Relaxed structures from a DFT study of these cases:
- N on O's site near the interface of amorphous HfO2 on amorphous InGaZn4O7
- N on O's site with added H near the interface of amorphous HfO2 on amorphous InGaZn4O7

They can include metastable forms and reference structures, such as a clean host or a free molecule. Learned potentials proposed many of the starting structures, and made any amorphous part.

A periodic cell (Ga11HHf40In11NO156Zn44, charge +2), relaxed in r2SCAN:
264
Lattice="11 0 0 0 11 0 0 0 26.5684" pbc="T T T"
O 4.383 8.608 0.148
O 10.951 7.103 0.545
O 2.95 6.461 0.672
In 1.45 2.49 0.862
O 6.752 8.94 0.93
O 9.71 9.475 0.868
Zn 7.332 7.087 1.107
Zn 0.152 10.759 1.051
O 6.177 5.525 1.322
Zn 5.92 1.761 1.416
O 1.279 4.454 1.483
Zn 2.855 8.342 1.466
O 1.864 9.945 1.471
O 5.175 10.956 1.518
In 7.988 10.476 1.597
O 10.851 1.533 2.03
Zn 4.422 5.989 1.978
Zn 3.328 0.036 2.146
Zn 10.182 7.912 2.168
O 7.78 1.403 2.332
O 2.624 1.825 2.476
O 5.38 3.214 2.541
Zn 5.52 9.122 2.528
O 8.896 4.07 2.634
Zn 6.921 4.311 2.681
Ga 9.294 2.307 2.786
O 8.434 7.229 2.751
O 4.232 7.771 2.885
Zn 1.48 5.148 3.224
O 3.46 5.382 3.616
O 0.125 6.494 3.635
O 7.057 9.921 3.582
Zn 0.985 1.789 3.716
In 3.738 3.178 3.739
O 10.255 9.152 3.908
In 9.059 5.659 4.047
O 4.02 10.546 3.993
Zn 5.818 0.222 4.378
O 1.724 3.479 4.441
Zn 8.225 8.646 4.422
O 9.956 1.817 4.526
O 7.108 4.819 4.594
Ga 3.614 7.014 4.615
O 2.197 8.341 4.583
Ga 0.41 7.942 4.753
Zn 10.146 10.886 4.797
O 5.055 2.036 5.014
O 1.29 0.276 5.105
Ga 2.765 10.017 5.16
Zn 6.414 3.307 5.485
O 8.259 7.136 5.606
O 5.058 7.361 5.71
O 10.069 4.899 5.782
Zn 1.081 4.658 5.903
Zn 6.516 6.096 6.037
Zn 9.587 3.016 6.104
O 2.405 6.08 6.237
O 8.96 10.285 6.214
O 6.054 10.829 6.38
Ga 1.205 1.367 6.633
O 0.095 7.888 6.565
O 7.804 2.372 6.742
Zn 5.405 8.969 6.722
Zn 4.717 1.288 6.762
O 0.479 3.01 6.948
O 5.383 4.486 6.855
O 3.334 9.494 6.877
Ga 7.744 0.446 6.961
In 9.475 6.473 7.179
O 2.881 1.151 7.388
Zn 3.732 5.275 7.44
Zn 2.019 7.657 7.525
Zn 10.337 9.493 7.487
O 0.076 0.351 7.696
O 7.655 5.512 7.958
O 6.394 8.357 8.344
In 6.621 3.65 8.413
Ga 2.699 10.493 8.433
O 5.265 2.02 8.491
Zn 0.646 3.97 8.724
O 10.688 5.642 8.697
O 1.414 9.161 8.74
O 7.737 0.243 8.781
O 2.628 4.162 8.834
O 3.506 6.932 8.816
O 9.464 8.187 8.898
Zn 3.346 2.382 9.196
Ga 0.24 1.03 9.401
Zn 4.659 8.383 9.426
Zn 5.773 0.551 9.614
In 6.728 6.481 9.559
O 4.21 10.267 9.579
O 2.039 0.776 9.823
O 10.7 2.678 9.836
In 7.727 9.345 9.847
O 5.381 4.9 9.993
Ga 10.064 6.691 10.06
Zn 8.246 1.392 10.449
O 7.421 3.182 10.416
In 3.347 5.521 10.399
O 10.135 10.972 10.407
In 0.242 9.241 10.489
O 6.06 8.019 10.847
H 0.101 4.708 10.934
O 8.439 6.21 10.862
O 4.119 2.103 11.023
O 0.505 7.274 11.043
O 6.904 0.013 11.116
Zn 5.62 3.387 11.377
In 3.406 0.038 11.516
Zn 8.612 4.353 11.533
O 8.957 8.903 11.525
Zn 10.714 2.605 11.839
N 10.567 4.554 11.785
O 2.394 4.573 11.979
O 1.702 9.818 11.975
O 3.747 6.901 12.084
Zn 2.115 7.925 12.2
O 9.056 1.594 12.318
Zn 9.343 10.651 12.275
Zn 2.738 2.68 12.372
Zn 8.312 7.445 12.599
Ga 5.186 7.981 12.57
O 4.743 9.777 12.597
O 1.02 1.83 12.983
Zn 6.395 10.832 12.975
O 5.148 4.04 13.167
Zn 0.314 5.651 13.152
O 6.56 7.066 13.423
O 3.681 0.962 13.467
O 8.206 4.163 13.484
Zn 3.448 5.147 13.574
Zn 1.073 10.929 13.743
O 6.532 1.667 13.794
O 1.378 7.164 13.789
Ga 8.259 2.346 13.87
Zn 6.51 5.118 13.93
O 9.577 6.712 13.917
O 10.235 10.028 13.872
O 7.191 9.614 14.275
O 2.936 3.247 14.37
Zn 10.755 8.21 14.389
Zn 4.076 10.284 14.609
Hf 4.792 2.284 14.682
O 10.895 4.311 14.726
O 4.513 8.248 14.725
O 2.171 9.748 14.905
Hf 1.127 2.753 15
O 9.307 1.563 15.177
Hf 9.256 5.299 15.404
O 3.109 5.78 15.412
Hf 2.579 7.734 15.448
Hf 8.751 10.363 15.374
Hf 6.504 7.871 15.538
O 1.001 0.907 15.625
O 7.24 5.916 15.608
O 4.76 0.708 16.004
O 5.084 3.787 16.048
O 8.473 8.368 16.116
O 8.168 3.774 16.206
O 0.649 7.92 16.184
O 7.534 0.479 16.544
O 10.274 10.01 16.598
O 1.833 3.351 16.819
Hf 1.323 10.311 16.895
O 5.358 6.59 17.015
O 5.87 9.123 17.016
Hf 3.381 4.673 17.113
Hf 8.725 2.088 17.215
O 9.787 6.05 17.181
O 2.897 8.809 17.204
Hf 6.575 4.732 17.379
Hf 10.097 8.06 17.483
Hf 5.834 0.09 17.662
O 1.948 0.739 18.103
O 10.223 3.529 18.069
Hf 4.463 7.946 18.203
O 10.143 1.04 18.292
O 7.23 2.877 18.319
O 2.957 6.256 18.313
Hf 0.892 2.338 18.528
O 4.868 4.288 18.505
O 0.318 9.428 18.652
O 7.649 5.821 18.763
O 8.741 8.675 18.93
O 7.481 0.292 19.003
O 4.724 9.9 18.973
O 5.083 1.507 19.215
O 2.292 3.817 19.243
Hf 9.527 5.109 19.21
O 0.289 6.885 19.35
Hf 9.348 10.615 19.573
O 5.618 7.427 19.837
Hf 4.165 3.241 20.089
Hf 1.831 5.691 20.092
Hf 7.181 1.986 20.291
Hf 7.642 7.686 20.295
O 8.617 3.634 20.39
Hf 1.053 8.773 20.377
O 0.603 2.002 20.527
O 2.744 7.584 20.634
O 2.38 10.32 20.565
Hf 4.34 10.979 20.565
O 10.921 4.681 20.744
O 8.954 1.125 20.854
O 8.954 6.399 20.962
O 5.882 3.405 21.116
O 10.86 10.347 21.063
O 3.312 1.679 21.189
O 3.581 5.026 21.194
O 8.328 9.521 21.298
O 6.151 0.523 21.437
Hf 9.984 2.736 21.581
Hf 4.675 7.374 21.671
Hf 1.564 0.718 21.839
O 4.694 9.441 21.898
O 10.945 7.986 22.069
O 6.695 7.977 22.163
O 1.395 5.939 22.314
Hf 10.22 5.902 22.477
O 5.76 5.876 22.65
O 7.868 2.534 22.707
Hf 6.587 10.03 22.702
Hf 9.874 9.851 22.851
O 10.827 1.158 22.963
O 1.739 3.269 22.985
Hf 6.521 4.051 22.962
O 1.629 9.727 23.012
Hf 2.963 4.706 23.145
O 10.31 3.937 23.211
O 3.559 7.238 23.368
O 8.276 5.45 23.483
Hf 1.534 7.713 23.461
O 4.617 3.482 23.638
O 8.274 10.868 23.581
O 2.358 0.996 23.787
O 8.833 8.236 23.774
Hf 7.094 7.072 24.099
O 5.721 0.599 24.239
Hf 0.548 2.47 24.494
O 10.962 6.713 24.474
O 6.047 8.882 24.507
Hf 7.73 1.473 24.667
O 10.774 9.658 24.741
Hf 4.045 1.876 24.84
Zn 9.12 4.111 24.874
O 2.458 5.654 24.882
O 7.163 3.555 24.991
Hf 1.831 10.425 25.008
O 9.521 2.124 25.124
O 5.591 6.105 25.267
O 2.155 8.408 25.279
Hf 3.896 7.146 25.488
O 2.405 2.889 25.617
Hf 9.847 8.081 25.641
O 10.979 4.093 25.739
O 3.658 0.026 25.769
O 8.168 7.004 25.915
O 0.792 0.874 26.046
Hf 5.545 10.168 26.061
O 7.28 0.361 26.332
Zn 5.904 4.404 26.272
O 5.15 2.596 26.368
Hf 1.088 5.621 26.417

A periodic cell (Ga11HHf40In11NO156Zn44, charge +3, net moment 1 μB), relaxed in r2SCAN:
264
Lattice="11 0 0 0 11 0 0 0 26.5684" pbc="T T T"
O 4.395 8.588 0.1
O 2.956 6.444 0.649
O 10.957 7.092 0.555
In 1.454 2.503 0.846
O 6.744 8.943 0.937
O 9.708 9.461 0.898
Zn 0.114 10.781 1.035
Zn 7.331 7.097 1.116
O 6.166 5.543 1.328
O 1.885 9.975 1.251
Zn 5.935 1.753 1.43
Zn 2.859 8.354 1.415
O 1.29 4.461 1.473
O 5.176 10.967 1.501
In 7.983 10.462 1.612
O 10.842 1.54 2.017
Zn 4.41 5.994 1.981
Zn 3.317 0.04 2.089
Zn 10.179 7.903 2.183
O 7.77 1.398 2.33
O 2.608 1.819 2.461
O 5.344 3.224 2.497
Zn 5.509 9.125 2.53
O 8.878 4.069 2.62
Zn 6.9 4.307 2.675
Ga 9.284 2.31 2.776
O 8.429 7.23 2.763
O 4.191 7.79 2.857
Zn 1.468 5.154 3.217
O 3.448 5.391 3.618
O 0.115 6.496 3.64
O 7.039 9.918 3.593
Zn 0.972 1.791 3.707
In 3.721 3.177 3.724
O 10.246 9.156 3.918
In 9.044 5.651 4.041
O 3.987 10.558 3.958
Zn 5.788 0.22 4.372
O 1.711 3.481 4.43
Zn 8.21 8.639 4.423
O 9.944 1.821 4.517
O 7.09 4.814 4.583
Ga 3.592 7.032 4.599
O 2.176 8.352 4.586
Ga 0.393 7.942 4.765
Zn 10.128 10.892 4.794
O 5.04 2.046 5.004
O 1.277 0.286 5.107
Ga 2.754 10.03 5.153
Zn 6.4 3.311 5.489
O 8.235 7.129 5.613
O 5.039 7.381 5.685
O 10.057 4.893 5.774
Zn 1.073 4.659 5.892
Zn 6.486 6.108 5.998
Zn 9.575 3.013 6.097
O 2.386 6.083 6.248
O 8.947 10.292 6.216
O 6.037 10.839 6.378
Ga 1.19 1.372 6.633
O 0.07 7.885 6.576
O 7.791 2.374 6.744
Zn 5.393 8.975 6.718
Zn 4.698 1.296 6.754
O 5.385 4.513 6.862
O 3.335 9.519 6.869
Ga 7.729 0.449 6.958
O 0.467 3.017 6.951
In 9.461 6.455 7.169
O 2.865 1.168 7.397
Zn 3.727 5.29 7.447
Zn 1.987 7.64 7.541
Zn 10.319 9.502 7.482
O 0.057 0.365 7.704
O 7.68 5.488 7.994
O 6.382 8.352 8.341
In 6.616 3.646 8.408
Ga 2.695 10.496 8.429
O 5.254 2.025 8.488
Zn 0.658 3.995 8.707
O 10.698 5.669 8.7
O 1.405 9.165 8.733
O 7.724 0.239 8.782
O 2.63 4.177 8.848
O 3.486 6.936 8.834
O 9.447 8.217 8.913
Zn 3.332 2.385 9.185
Ga 0.238 1.049 9.401
Zn 4.652 8.381 9.418
Zn 5.764 0.537 9.584
In 6.727 6.473 9.553
O 4.202 10.265 9.584
O 2.031 0.764 9.827
O 10.746 2.71 9.862
In 7.713 9.348 9.856
O 5.367 4.91 10.008
Ga 10.062 6.743 10.039
O 10.137 0.006 10.436
O 7.403 3.165 10.418
In 3.327 5.523 10.42
Zn 8.218 1.371 10.46
In 0.254 9.275 10.488
O 6.07 8.009 10.843
H 0.002 4.736 10.883
O 8.47 6.186 10.87
O 4.077 2.142 11.022
O 6.873 0.009 11.116
O 0.493 7.3 11.055
Zn 5.596 3.391 11.371
In 3.405 0.058 11.52
Zn 8.558 4.329 11.535
O 8.948 8.926 11.55
Zn 10.701 2.566 11.834
N 10.552 4.569 11.782
O 2.309 4.618 12.021
O 1.693 9.839 11.994
O 3.737 6.905 12.108
Zn 2.112 7.949 12.204
O 9.037 1.598 12.325
Zn 9.352 10.656 12.31
Zn 2.73 2.714 12.386
Zn 8.304 7.431 12.568
Ga 5.188 7.987 12.551
O 4.724 9.771 12.607
O 1.012 1.848 13.008
Zn 6.367 10.845 12.974
Zn 0.415 5.644 13.121
O 5.134 4.062 13.163
O 6.56 7.09 13.427
O 3.71 0.999 13.453
O 8.196 4.169 13.485
Zn 3.449 5.168 13.597
O 6.521 1.678 13.79
O 1.359 7.21 13.808
Zn 1.07 10.945 13.758
Ga 8.242 2.346 13.873
Zn 6.488 5.138 13.935
O 9.577 6.695 13.865
O 10.222 10.061 13.953
O 7.156 9.648 14.322
O 2.936 3.269 14.388
Zn 10.689 8.204 14.362
Zn 4.096 10.326 14.61
Hf 4.79 2.303 14.683
O 10.914 4.307 14.678
O 4.522 8.256 14.757
O 2.205 9.819 14.921
Hf 1.131 2.755 15.008
O 9.295 1.568 15.175
Hf 9.253 5.283 15.324
O 3.079 5.828 15.433
Hf 2.598 7.797 15.422
Hf 8.713 10.371 15.407
Hf 6.521 7.889 15.54
O 7.255 5.936 15.603
O 0.956 0.933 15.695
O 4.75 0.735 16.018
O 5.098 3.828 16.04
O 8.566 8.384 16.093
O 8.165 3.77 16.185
O 0.592 8.158 16.155
O 7.495 0.518 16.528
O 1.856 3.377 16.828
O 10.163 10.177 16.872
Hf 1.327 10.311 16.912
O 5.364 6.588 17.017
O 5.905 9.123 17.038
Hf 3.399 4.716 17.116
O 9.828 5.979 17.107
Hf 8.712 2.102 17.186
O 2.905 8.799 17.194
Hf 6.588 4.752 17.369
Hf 10.166 7.942 17.567
Hf 5.816 0.101 17.667
O 2.01 0.697 18.144
O 10.217 3.4 18.115
O 10.192 0.937 18.22
Hf 4.473 7.948 18.201
O 7.252 2.903 18.317
O 2.962 6.271 18.354
Hf 0.988 2.325 18.507
O 4.89 4.311 18.503
O 7.694 5.852 18.75
O 0.443 9.286 18.673
O 8.762 8.614 18.92
O 7.49 0.285 18.981
O 4.704 9.907 18.977
O 5.112 1.516 19.215
O 2.311 3.815 19.245
Hf 9.561 5.087 19.215
O 0.179 6.705 19.221
Hf 9.297 10.543 19.602
O 5.61 7.405 19.833
Hf 4.196 3.26 20.087
Hf 1.806 5.674 20.107
Hf 7.2 1.998 20.283
Hf 7.647 7.621 20.277
O 8.62 3.649 20.413
O 0.62 1.997 20.494
Hf 1.123 8.856 20.459
Hf 4.38 10.996 20.583
O 2.711 7.562 20.687
O 2.416 10.36 20.651
O 8.987 1.151 20.775
O 10.935 4.647 20.758
O 8.952 6.354 20.987
O 5.908 3.416 21.111
O 10.853 10.367 21.062
O 3.357 1.704 21.193
O 3.571 5.003 21.206
O 8.341 9.505 21.262
O 6.194 0.521 21.43
Hf 10.007 2.746 21.575
Hf 4.696 7.351 21.681
Hf 1.586 0.792 21.871
O 4.735 9.429 21.882
O 10.972 7.941 22.036
O 6.724 7.95 22.147
O 1.393 5.882 22.329
Hf 10.209 5.89 22.518
O 5.778 5.86 22.641
O 7.883 2.521 22.71
Hf 6.636 9.997 22.673
O 1.743 3.15 22.932
Hf 9.96 9.81 22.887
O 10.832 1.168 22.966
Hf 6.527 4.032 22.967
O 1.508 9.702 23.037
Hf 2.931 4.62 23.138
O 10.326 3.931 23.219
O 3.589 7.271 23.375
O 8.269 5.394 23.542
Hf 1.561 7.669 23.454
O 4.621 3.452 23.619
O 8.323 10.832 23.553
O 8.896 8.176 23.74
O 2.409 0.916 23.801
Hf 7.116 7.063 24.096
O 5.747 0.596 24.228
Hf 0.537 2.457 24.509
O 10.982 6.698 24.484
O 6.117 8.886 24.487
Hf 7.755 1.421 24.647
Hf 4.053 1.824 24.795
O 2.464 5.632 24.844
O 10.742 9.688 24.818
Zn 9.126 4.088 24.892
O 7.128 3.489 25.019
O 9.518 2.132 25.139
Hf 1.836 10.391 25.08
O 5.613 6.088 25.247
O 2.14 8.367 25.277
Hf 3.91 7.115 25.474
O 2.444 2.876 25.588
O 0.004 4.08 25.742
Hf 9.855 8.068 25.665
O 3.692 0.022 25.778
O 8.17 7.015 25.917
O 0.792 0.897 26.033
Hf 5.577 10.144 26.063
O 7.314 0.334 26.319
Zn 5.925 4.434 26.29
O 5.211 2.608 26.351
Hf 1.103 5.629 26.406

A periodic cell (Ga11HHf40In11NO156Zn44, charge +3, net moment 1 μB), relaxed in r2SCAN:
264
Lattice="11 0 0 0 11 0 0 0 26.5684" pbc="T T T"
O 4.402 8.592 0.094
O 10.947 7.099 0.563
O 2.954 6.452 0.652
In 1.454 2.519 0.851
O 6.75 8.957 0.944
O 9.709 9.472 0.905
Zn 7.343 7.114 1.143
Zn 0.112 10.795 1.051
O 1.897 9.996 1.212
O 6.177 5.557 1.322
Zn 5.941 1.778 1.441
Zn 2.869 8.371 1.416
O 1.284 4.475 1.477
O 5.188 10.987 1.498
In 7.987 10.484 1.618
O 10.849 1.558 2.024
Zn 4.423 6.013 1.975
Zn 3.324 0.061 2.08
Zn 10.17 7.91 2.198
O 7.791 1.432 2.31
O 2.62 1.843 2.46
O 5.378 3.25 2.516
Zn 5.522 9.146 2.543
O 8.9 4.12 2.654
Zn 6.926 4.355 2.69
Ga 9.294 2.357 2.774
O 8.423 7.254 2.799
O 4.204 7.81 2.847
Zn 1.476 5.184 3.217
O 3.462 5.414 3.606
O 0.121 6.521 3.645
O 7.044 9.949 3.594
Zn 0.982 1.839 3.718
In 3.731 3.206 3.719
O 10.261 9.186 3.91
O 3.991 10.582 3.948
In 9.06 5.697 4.111
Zn 5.787 0.25 4.369
O 1.724 3.524 4.426
O 9.962 1.883 4.512
O 2.19 8.375 4.549
Zn 8.218 8.687 4.467
O 7.101 4.87 4.595
Ga 3.608 7.053 4.593
Zn 10.144 10.948 4.725
Ga 0.408 7.971 4.763
O 5.041 2.077 5.008
O 1.284 0.309 5.099
Ga 2.757 10.048 5.142
Zn 6.394 3.36 5.479
O 8.281 7.186 5.677
O 5.064 7.4 5.672
Zn 1.064 4.694 5.893
O 10.073 4.965 5.851
Zn 6.54 6.156 6.041
Zn 9.586 3.074 6.103
O 8.915 10.395 6.119
O 2.399 6.113 6.222
O 6.026 10.86 6.368
Ga 1.2 1.361 6.65
O 0.108 7.951 6.573
O 7.794 2.426 6.731
Zn 5.405 8.994 6.703
Zn 4.693 1.315 6.753
Ga 7.706 0.509 6.939
O 0.484 3.011 6.929
O 5.426 4.546 6.867
O 3.329 9.513 6.853
In 9.509 6.574 7.312
O 2.875 1.151 7.407
Zn 3.749 5.301 7.377
Zn 10.227 9.587 7.375
Zn 2.013 7.684 7.514
O 0.118 0.333 7.742
O 7.731 5.49 8
O 6.42 8.346 8.32
In 6.654 3.645 8.399
Ga 2.699 10.472 8.437
O 5.275 2.041 8.473
Zn 0.724 3.921 8.689
O 10.763 5.604 8.726
O 7.721 0.281 8.756
O 2.696 4.166 8.83
O 3.563 6.929 8.759
O 9.442 8.407 8.769
O 1.502 9.101 8.82
Zn 3.367 2.365 9.206
Zn 4.698 8.383 9.364
Ga 0.289 0.964 9.474
Zn 5.745 0.589 9.643
In 6.821 6.466 9.572
O 4.235 10.249 9.562
O 2.091 0.768 9.85
In 7.74 9.362 9.776
O 10.82 2.664 9.886
O 5.457 4.881 10.03
In 3.468 5.548 10.321
In 10.991 8.983 10.293
Zn 8.271 1.308 10.443
O 7.423 3.09 10.409
O 10.139 10.925 10.426
Ga 10.335 5.935 10.455
O 6.023 7.936 10.83
O 8.482 6.107 10.908
O 4.178 2.019 11.013
O 0.557 7.159 11.074
O 6.894 10.955 11.101
Zn 5.629 3.323 11.364
O 8.942 8.877 11.514
In 3.355 10.899 11.489
Zn 8.501 4.225 11.583
H 1.474 4.492 11.712
O 2.441 4.402 11.832
N 10.568 4.546 11.787
Zn 10.703 2.574 11.851
O 1.598 9.762 11.948
O 3.684 6.771 12.154
Zn 2.043 7.901 12.198
O 9.057 1.559 12.332
Zn 9.419 10.603 12.277
Zn 2.821 2.475 12.409
Zn 8.279 7.385 12.517
Ga 5.157 7.89 12.524
O 4.698 9.673 12.597
Zn 6.348 10.775 12.94
O 1.022 1.791 13
O 5.129 4.024 13.147
Zn 0.223 5.639 13.282
O 6.546 7.042 13.423
O 3.728 0.912 13.45
O 8.189 4.107 13.524
Zn 3.486 5.122 13.622
Zn 1.064 10.849 13.69
O 6.512 1.624 13.79
O 1.323 7.146 13.838
Ga 8.242 2.274 13.881
Zn 6.484 5.095 13.934
O 9.546 6.639 13.878
O 10.189 10.019 13.962
O 2.929 3.231 14.328
O 7.112 9.607 14.332
Zn 10.655 8.179 14.395
Zn 4.082 10.254 14.612
Hf 4.792 2.247 14.696
O 10.876 4.249 14.737
O 4.496 8.195 14.779
O 2.183 9.755 14.91
Hf 1.121 2.69 14.987
O 9.284 1.529 15.206
Hf 9.205 5.226 15.393
O 3.053 5.771 15.439
Hf 2.571 7.746 15.443
Hf 8.68 10.339 15.4
Hf 6.492 7.856 15.54
O 7.23 5.896 15.613
O 0.953 0.878 15.672
O 4.722 0.692 16.027
O 5.076 3.778 16.043
O 8.558 8.341 16.079
O 8.138 3.725 16.225
O 0.57 8.121 16.177
O 7.453 0.495 16.508
O 1.86 3.31 16.8
O 10.133 10.146 16.861
Hf 1.304 10.282 16.904
O 5.348 6.556 17.029
O 5.891 9.093 17.039
Hf 3.377 4.668 17.132
O 9.81 5.952 17.142
Hf 8.678 2.042 17.229
O 2.883 8.774 17.206
Hf 6.565 4.725 17.399
Hf 10.14 7.929 17.585
Hf 5.799 0.075 17.674
O 1.996 0.662 18.135
O 10.204 3.37 18.131
O 10.198 0.911 18.215
Hf 4.456 7.92 18.21
O 2.943 6.245 18.342
O 7.239 2.899 18.354
Hf 0.98 2.293 18.502
O 4.874 4.282 18.513
O 0.389 9.293 18.689
O 7.678 5.828 18.764
O 8.723 8.609 18.913
O 7.517 0.315 18.952
O 4.705 9.877 18.986
O 5.096 1.488 19.216
O 2.309 3.797 19.213
Hf 9.55 5.063 19.23
O 0.18 6.716 19.237
Hf 9.308 10.524 19.611
O 5.603 7.386 19.838
Hf 4.183 3.23 20.101
Hf 1.804 5.657 20.103
Hf 7.204 1.989 20.311
Hf 7.637 7.606 20.285
O 8.622 3.642 20.435
O 0.634 1.974 20.495
Hf 1.111 8.827 20.456
Hf 4.373 10.973 20.588
O 2.718 7.546 20.664
O 2.41 10.331 20.651
O 9 1.142 20.774
O 10.946 4.63 20.751
O 8.959 6.347 20.985
O 5.894 3.405 21.114
O 10.858 10.353 21.073
O 3.353 1.676 21.209
O 3.547 4.97 21.204
O 8.341 9.495 21.261
O 6.196 0.497 21.42
Hf 10.029 2.733 21.574
Hf 4.69 7.352 21.688
Hf 1.586 0.758 21.887
O 4.732 9.421 21.897
O 10.97 7.941 22.047
O 6.723 7.943 22.152
O 1.388 5.885 22.332
Hf 10.207 5.886 22.524
O 5.767 5.855 22.633
O 7.858 2.507 22.697
Hf 6.642 9.988 22.68
O 1.732 3.151 22.933
Hf 9.961 9.81 22.901
O 10.829 1.162 22.967
Hf 6.52 4.032 22.97
Hf 2.921 4.617 23.145
O 1.511 9.703 23.056
O 10.317 3.927 23.216
O 3.579 7.272 23.377
O 8.268 5.402 23.539
Hf 1.552 7.669 23.472
O 8.323 10.838 23.549
O 4.615 3.452 23.622
O 2.396 0.919 23.821
O 8.887 8.187 23.753
Hf 7.115 7.062 24.109
O 5.747 0.598 24.228
Hf 0.538 2.452 24.514
O 10.968 6.7 24.492
O 6.12 8.888 24.489
Hf 7.749 1.425 24.644
Hf 4.055 1.831 24.811
O 2.452 5.64 24.846
O 10.742 9.69 24.828
Zn 9.125 4.089 24.894
O 7.137 3.499 25.014
O 9.517 2.133 25.133
Hf 1.84 10.392 25.112
O 5.608 6.084 25.242
O 2.134 8.363 25.292
Hf 3.907 7.114 25.478
O 2.441 2.887 25.59
O 0.002 4.083 25.742
Hf 9.847 8.078 25.68
O 3.699 0.027 25.785
O 8.162 7.021 25.929
O 0.787 0.907 26.042
Hf 5.585 10.149 26.067
O 7.325 0.331 26.311
Zn 5.934 4.433 26.295
O 5.209 2.611 26.36
Hf 1.095 5.638 26.412
